Relaxed crystal structures

Cu3In2GaO6 (P63/mcm), relaxed in r2SCAN+U:
{"group": "P6_3/mcm", "cell": {"a": 5.52, "c": 11.58}, "sites": [["Ga", "2b", 0, 0, 0], ["In", "4d", "1/3", "2/3", 0], ["Cu", "6g", 0.303, 0, 0.25], ["O", "12k", 0.31, 0, 0.0901]]}

Cu3In2AlO6 (P63/mcm), relaxed in r2SCAN+U:
{"group": "P6_3/mcm", "cell": {"a": 5.46, "c": 11.514}, "sites": [["Al", "2b", 0, 0, 0], ["In", "4d", "1/3", "2/3", 0], ["Cu", "6g", 0.2978, 0, 0.25], ["O", "12k", 0.3003, 0, 0.0891]]}

Lu2Cu3GaO6 (P63/mcm), relaxed in r2SCAN+U:
{"group": "P6_3/mcm", "cell": {"a": 5.666, "c": 11.475}, "sites": [["Ga", "2b", 0, 0, 0], ["Lu", "4d", "1/3", "2/3", 0], ["Cu", "6g", 0.2964, 0, 0.25], ["O", "12k", 0.3059, 0, 0.0896]]}

Lu2Cu6In3GaO12 (P-31m), relaxed in r2SCAN+U:
{"group": "P-31m", "cell": {"a": 5.689, "c": 11.542}, "sites": [["Ga", "1a", 0, 0, 0], ["Lu", "2c", "1/3", "2/3", 0], ["In", "1b", 0, 0, 0.5], ["In", "2d", "1/3", "2/3", 0.5], ["Cu", "6k", 0.313, 0, 0.2476], ["O", "6k", 0.3061, 0, 0.0884], ["O", "6k", 0.3331, 0, 0.4074]]}

Cu6In5AlO12 (P-31m), relaxed in r2SCAN+U:
{"group": "P-31m", "cell": {"a": 5.58, "c": 11.585}, "sites": [["Al", "1a", 0, 0, 0], ["In", "2c", "1/3", "2/3", 0], ["In", "1b", 0, 0, 0.5], ["In", "2d", "1/3", "2/3", 0.5], ["Cu", "6k", 0.3124, 0, 0.2457], ["O", "6k", 0.3009, 0, 0.0862], ["O", "6k", 0.3332, 0, 0.405]]}

Lu2Cu6ScIn3O12 (P-31m), relaxed in r2SCAN+U:
{"group": "P-31m", "cell": {"a": 5.759, "c": 11.535}, "sites": [["Sc", "1a", 0, 0, 0], ["Lu", "2c", "1/3", "2/3", 0], ["In", "1b", 0, 0, 0.5], ["In", "2d", "1/3", "2/3", 0.5], ["Cu", "6k", 0.3248, 0, 0.2491], ["O", "6k", 0.3214, 0, 0.0902], ["O", "6k", 0.3332, 0, 0.409]]}

Lu2Cu6ScIn3O12 (R-3), relaxed in r2SCAN+U:
{"group": "R-3", "cell": {"a": 5.759, "c": 34.605}, "sites": [["Sc", "3a", 0, 0, 0], ["Lu", "6c", 0, 0, 0.3332], ["In", "3b", 0, 0, 0.5], ["In", "6c", 0, 0, 0.1672], ["Cu", "18f", 0.3223, -0.0014, 0.083], ["O", "18f", 0.3211, -0.0005, 0.0301], ["O", "18f", 0.3316, -0.0008, 0.1363]]}

LiCu6In3Hf2O12 (P-31m), relaxed in r2SCAN:
{"group": "P-31m", "cell": {"a": 5.646, "c": 11.545}, "sites": [["Li", "1a", 0, 0, 0], ["Hf", "2c", "1/3", "2/3", 0], ["In", "1b", 0, 0, 0.5], ["In", "2d", "1/3", "2/3", 0.5], ["Cu", "6k", 0.3417, 0, 0.2476], ["O", "6k", 0.3567, 0, 0.09], ["O", "6k", 0.333, 0, 0.4063]]}

LuCu6In4GaO12 (P-31m), relaxed in r2SCAN:
{"group": "P-31m", "cell": {"a": 5.663, "c": 11.513}, "sites": [["Ga", "1a", 0, 0, 0], ["In", "2c", "1/3", "2/3", 0], ["Lu", "1b", 0, 0, 0.5], ["In", "2d", "1/3", "2/3", 0.5], ["Cu", "6k", 0.3228, 0, 0.2466], ["O", "6k", 0.3106, 0, 0.0876], ["O", "6k", 0.3391, 0, 0.4051]]}

Lu2Cu6ScIn3O12 (R-3), relaxed in r2SCAN+U:
{"group": "R-3", "cell": {"a": 5.759, "c": 69.209}, "sites": [["In", "3a", 0, 0, 0], ["In", "6c", 0, 0, 0.3333], ["In", "3b", 0, 0, 0.5], ["In", "6c", 0, 0, 0.1669], ["Sc", "6c", 0, 0, 0.0833], ["Lu", "6c", 0, 0, 0.4167], ["Lu", "6c", 0, 0, 0.25], ["Cu", "18f", 0.3221, -0.0013, 0.1248], ["Cu", "18f", 0.6753, 0.0002, 0.0418], ["O", "18f", 0.3211, -0.0002, 0.0984], ["O", "18f", 0.3314, -0.0009, 0.1515], ["O", "18f", 0.6786, 0.0002, 0.0683], ["O", "18f", 0.6668, 0, 0.0152]]}

Lu2Cu6ScIn3O12 (P-31m), relaxed in r2SCANh:
{"group": "P-31m", "cell": {"a": 5.762, "c": 11.441}, "sites": [["Sc", "1a", 0, 0, 0], ["Lu", "2c", "1/3", "2/3", 0], ["In", "1b", 0, 0, 0.5], ["In", "2d", "1/3", "2/3", 0.5], ["Cu", "6k", 0.3259, 0, 0.2493], ["O", "6k", 0.321, 0, 0.0907], ["O", "6k", 0.3333, 0, 0.4091]]}
